Relaxed surfaces of ZnCd3Te4 (I-42m)

Miller indices refer to the conventional cell with roughly a = 6.4 Å, c = 12.8 Å. A slab's termination, or an adsorbate's site, needn't be the most stable one. Unless it was free, the lattice is the bulk crystal's, which may come from another functional.

A (110) slab (9 Cd, 12 Te and 3 Zn atoms), relaxed in r2SCAN+rVV10 with the first 8 atoms held:
24
Lattice="7.8385 0 0 -2.5977 7.3955 0 0 0 25.8218" pbc="T T F"
Te 3.87 2.812 11.722
Cd 3.919 0 11.834
Cd -1.299 3.698 11.834
Te -1.348 6.51 11.945
Zn 0 0 14.1
Te -0.004 2.644 14.1
Cd 2.62 3.698 14.1
Te 2.745 6.524 14.1
Te -1.45 6.582 7.007
Te 3.726 2.914 7.212
Cd 3.536 0.242 7.877
Cd 6.184 3.979 7.877
Zn 2.674 3.66 9.485
Cd -2.531 7.348 9.484
Te 0.155 2.793 9.595
Te 2.657 6.324 9.595
Te -1.293 6.471 16.197
Te 3.913 2.782 16.442
Cd -1.222 3.654 16.472
Cd 1.389 7.338 16.472
Cd 7.469 0.262 18.072
Zn 2.263 3.951 18.055
Te 0.042 2.896 18.862
Te 2.522 6.396 18.862

A (102) slab (15 Cd, 20 Te and 5 Zn atoms), relaxed in r2SCAN+rVV10:
40
Lattice="6.4094 0 0 0 18.1088 0 0 0 23.6402" pbc="T T F"
Te 1.567 4.552 6.974
Te 1.592 9.201 7.07
Te 1.665 13.453 7.077
Te 1.404 18.088 7.182
Cd 2.842 2.253 7.849
Cd 2.836 6.854 7.825
Zn 2.841 11.304 7.881
Cd 2.845 15.827 7.856
Cd 0.195 4.538 9.422
Cd 0.17 13.578 9.448
Cd 0.16 9.064 9.486
Te 4.852 11.329 9.499
Zn 0.146 18.101 9.475
Te 5.032 2.176 9.551
Te 5.012 15.934 9.57
Te 4.886 6.784 9.677
Te 1.603 0.01 11.719
Cd 3.321 2.262 11.786
Te 1.774 4.631 11.797
Zn 3.337 6.786 11.82
Te 1.774 8.94 11.843
Cd 3.306 15.84 11.82
Cd 3.321 11.31 11.854
Te 1.603 13.562 11.921
Te 4.886 6.787 13.963
Te 4.852 2.243 14.142
Te 5.032 11.396 14.089
Te 5.012 15.746 14.071
Cd 0.16 4.508 14.155
Cd 0.195 9.034 14.218
Zn 0.146 13.579 14.166
Cd 0.17 18.103 14.192
Zn 2.841 2.267 15.759
Cd 2.836 6.718 15.815
Cd 2.842 11.318 15.791
Cd 2.845 15.853 15.784
Te 1.404 13.593 16.458
Te 1.665 0.119 16.564
Te 1.592 4.371 16.571
Te 1.567 9.02 16.666

A (001) slab (6 Cd, 8 Te and 2 Zn atoms), relaxed in r2SCAN+rVV10:
16
Lattice="6.4094 0 0 0 6.4094 0 0 0 27.1709" pbc="T T F"
Cd 0 3.205 8.679
Te 4.637 1.263 8.772
Te 1.772 5.146 8.772
Zn 0 0 10.352
Cd 3.205 3.205 10.36
Te 1.47 1.575 11.922
Te 4.939 4.834 11.922
Cd 3.205 0 13.47
Cd 0 3.205 13.701
Te 4.675 1.629 15.249
Te 1.735 4.78 15.249
Cd 0 0 16.811
Zn 3.205 3.205 16.819
Te 1.433 1.941 18.399
Te 4.977 4.468 18.399
Cd 3.205 0 18.492

A (103) slab (18 Cd, 24 Te and 6 Zn atoms), relaxed in r2SCAN+rVV10 with the first 18 atoms held:
48
Lattice="11.9834 0 0 3.4281 12.3519 0 0 0 25.0298" pbc="T T F"
Te 3.395 4.128 10.74
Te 5.11 10.304 10.74
Cd 5.112 1.907 11.084
Cd 6.826 8.083 11.084
Te 7.728 2.926 11.429
Te 9.443 9.102 11.429
Cd 9.39 0.72 11.972
Cd 11.104 6.896 11.972
Te 12.035 1.567 12.428
Te 13.749 7.743 12.428
Zn 3.398 5.708 12.859
Zn 5.112 11.884 12.859
Te 4.132 0.434 13.291
Te 5.846 6.61 13.291
Cd 7.676 4.521 13.747
Cd 9.39 10.697 13.747
Te 10.237 5.555 14.29
Te 11.951 11.731 14.29
Te 8.298 2.846 6.941
Te 0.906 1.626 7.714
Te 2.731 7.815 7.693
Cd 10.144 1.243 8.024
Cd 12.673 6.398 8.584
Te 5.282 0.434 8.652
Te 7.087 6.579 8.721
Cd 4.454 5.997 8.963
Cd 6.039 12.214 8.958
Zn 8.065 4.166 9.064
Te 12.702 11.39 9.679
Zn 10.116 11.048 9.847
Te 10.788 5.055 9.855
Cd 12.79 3.024 10.13
Cd 14.527 9.28 10.146
Cd 12.016 3.281 14.678
Cd 13.669 9.527 14.659
Te 2.793 4.084 14.886
Cd 6.325 8.735 15.001
Te 4.266 10.596 15.027
Zn 8.854 1.469 15.835
Zn 10.383 7.651 15.793
Cd 4.645 1.674 15.856
Te 6.984 3.178 16.112
Cd 1.754 6.125 16.186
Te 8.649 9.462 16.206
Cd 1.224 0.412 16.886
Te 11.034 2.12 17.023
Te 12.588 8.334 17.038
Te 3.589 0.599 18.091
